Relaxed crystal structures

CaAl2As2O7 (R32), relaxed in HSE06:
{"group": "R32", "cell": {"a": 5.118, "c": 23.094}, "sites": [["Ca", "3a", 0, 0, 0], ["Al", "6c", 0, 0, 0.4266], ["As", "6c", 0, 0, 0.2297], ["O", "3b", 0, 0, 0.5], ["O", "18f", 0.0132, 0.3878, 0.935]]}

SrGa2As2O7 (R32), relaxed in HSE06:
{"group": "R32", "cell": {"a": 5.268, "c": 24.445}, "sites": [["Sr", "3a", 0, 0, 0], ["Ga", "6c", 0, 0, 0.4278], ["As", "6c", 0, 0, 0.2315], ["O", "3b", 0, 0, 0.5], ["O", "18f", 0.0209, 0.4016, 0.9349]]}

SrGa2Sb2O7 (R32), relaxed in HSE06:
{"group": "R32", "cell": {"a": 5.433, "c": 24.059}, "sites": [["Sr", "3a", 0, 0, 0], ["Ga", "6c", 0, 0, 0.4254], ["Sb", "6c", 0, 0, 0.2241], ["O", "3b", 0, 0, 0.5], ["O", "18f", 0.0094, 0.6254, 0.934]]}
